Relaxed point defects in Sb2TeS5 (Cmcm)

Each is one defect in a periodic cell, named by the atoms that it adds and removes. Nearby atoms may have rearranged, and its site needn't be the most stable one. Unless it was free, the lattice is the bulk crystal's, which may come from another functional.

Be in place of one Sb atom (BeS30Sb11Te6, charge -1), loosely relaxed in r2SCAN+rVV10:
48
Lattice="-8.0642 -7.1911 0 8.0642 -7.1911 0 0 0 12.3618" pbc="T T T"
Be 0.658 -11.596 0.524
S 2.834 -11.405 0.494
S 0.081 -4.225 0.541
S -2.577 -11.534 0.585
Sb -2.502 -4.707 0.682
Sb 2.969 -4.736 0.776
S 2.174 -8.068 1.415
S -2.75 -8.002 1.367
S -0.277 -0.717 1.424
S 0.29 -11.194 2.574
Te 2.332 -9.944 2.892
Te -2.771 -9.723 3.046
S -2.515 -3 3.048
S 2.975 -3.017 3.034
Te -0.217 -2.467 3.051
S 1.778 -8.322 4.656
S -2.787 -8.049 4.785
S -0.251 -0.807 4.798
Sb 2.818 -4.976 5.429
Sb -2.591 -4.877 5.437
S -0.016 -4.413 5.527
S 2.633 -11.708 5.63
S -2.694 -11.637 5.556
Sb 0.091 -12.363 5.904
S 2.596 -2.868 6.649
S -2.788 -2.797 6.718
Sb 2.356 -9.575 6.79
Sb -2.877 -9.566 6.873
Sb -0.19 -2.353 6.869
S -0.156 -10.166 7.023
S -2.424 -6.365 7.527
S 2.856 -6.412 7.533
S 0.261 -13.725 7.959
S -2.895 -11.32 9.181
Te -2.463 -4.673 9.244
S -0.205 -4.045 9.233
S 2.459 -11.227 9.344
Te 2.896 -4.701 9.258
Te 0.205 -11.852 9.704
S -2.414 -6.307 10.987
S 2.995 -6.313 11.004
Sb 2.532 -9.345 11.542
S 0.366 -13.283 11.601
Sb -2.778 -9.468 11.622
S 0.062 -9.937 11.736
S -2.645 -2.661 11.683
S 2.734 -2.725 11.745
Sb -0.146 -2.103 11.666

Be in place of one Sb atom (BeS30Sb11Te6, charge +1), loosely relaxed in r2SCAN+rVV10:
48
Lattice="-8.0642 -7.1911 0 8.0642 -7.1911 0 0 0 12.3618" pbc="T T T"
Be 0.353 -11.667 0.097
S -2.63 -11.657 0.555
S 2.444 -11.397 0.697
Sb -3.043 -4.945 0.729
S -0.136 -4.295 0.689
Sb 2.355 -4.878 0.81
S -2.26 -8.1 1.367
S 3.167 -7.905 1.409
S 0.286 -0.69 1.423
S -0.992 -11.814 1.751
Te -2.773 -9.686 3.012
S -2.894 -3.149 3.125
S 2.58 -3.045 3.14
Te 0.226 -2.303 3.147
Te 2.942 -9.539 3.157
S -2.533 -8.115 4.733
S 3.165 -7.913 4.884
S 0.303 -0.752 4.92
Sb -2.841 -4.904 5.497
Sb -0.116 -12.112 5.564
S -2.713 -11.635 5.599
S 2.679 -11.509 5.596
Sb 2.539 -4.906 5.591
S -0.027 -4.366 5.649
S 0.062 -9.929 6.656
S -2.617 -2.866 6.84
Sb -2.542 -9.601 6.939
S 2.745 -2.827 6.891
Sb 2.879 -9.481 6.959
Sb 0.14 -2.345 7.006
S -0.154 -13.535 7.599
S -3.057 -6.452 7.567
S 2.398 -6.374 7.665
Te -0.093 -11.795 9.324
S -2.44 -11.319 9.285
S 2.901 -11.161 9.284
Te -2.946 -4.8 9.296
S 0.185 -4.029 9.34
Te 2.449 -4.681 9.383
S -3.21 -6.448 11.032
S 0.046 -13.284 11.146
S 2.308 -6.368 11.086
S 0.07 -9.818 11.544
Sb -2.378 -9.548 11.506
Sb 2.909 -9.384 11.683
Sb 0.209 -2.233 11.723
S -2.685 -2.912 11.783
S 2.713 -2.811 11.873

Be in place of one Sb atom (BeS30Sb11Te6, atomic moments summing to 0.6 μB), loosely relaxed in r2SCAN+rVV10:
48
Lattice="-8.0642 -7.1911 0 8.0642 -7.1911 0 0 0 12.3618" pbc="T T T"
Be 0.402 -11.801 0.016
S -2.563 -11.679 0.471
S 2.476 -11.463 0.661
S -0.06 -4.34 0.689
Sb -3.021 -4.957 0.766
Sb 2.465 -4.771 0.951
S -1.876 -8.068 1.382
S 2.886 -7.958 1.451
S 0.198 -0.777 1.461
S -0.917 -11.948 1.645
Te -2.318 -9.642 3.111
S -3.045 -3.114 3.131
Te 0.147 -2.461 3.149
Te 2.763 -9.646 3.155
S 2.46 -2.991 3.162
S -2.698 -8.007 4.78
S 2.92 -7.965 4.854
S 0.197 -0.811 4.893
Sb -0.177 -12.11 5.494
Sb -2.863 -4.842 5.512
S -2.739 -11.545 5.564
S 2.638 -11.54 5.648
Sb 2.532 -4.86 5.563
S -0.045 -4.382 5.685
S 0.021 -9.917 6.576
S -2.668 -2.789 6.843
Sb -2.569 -9.503 6.914
S 2.729 -2.795 6.874
Sb 2.798 -9.461 6.956
Sb 0.122 -2.309 6.979
S -0.244 -13.553 7.506
S -2.983 -6.372 7.6
S 2.455 -6.358 7.655
Te -0.115 -11.811 9.244
S -2.429 -11.28 9.274
S 2.914 -11.174 9.325
Te -2.915 -4.705 9.328
Te 2.47 -4.707 9.413
S 0.21 -4.08 9.368
S 0.089 -13.359 11.02
S -3.098 -6.4 11.027
S 2.396 -6.326 11.161
S 0.135 -9.931 11.467
Sb -2.302 -9.49 11.607
Sb 2.892 -9.387 11.686
Sb 0.219 -2.246 11.743
S -2.669 -2.887 11.877
S 2.754 -2.767 11.916
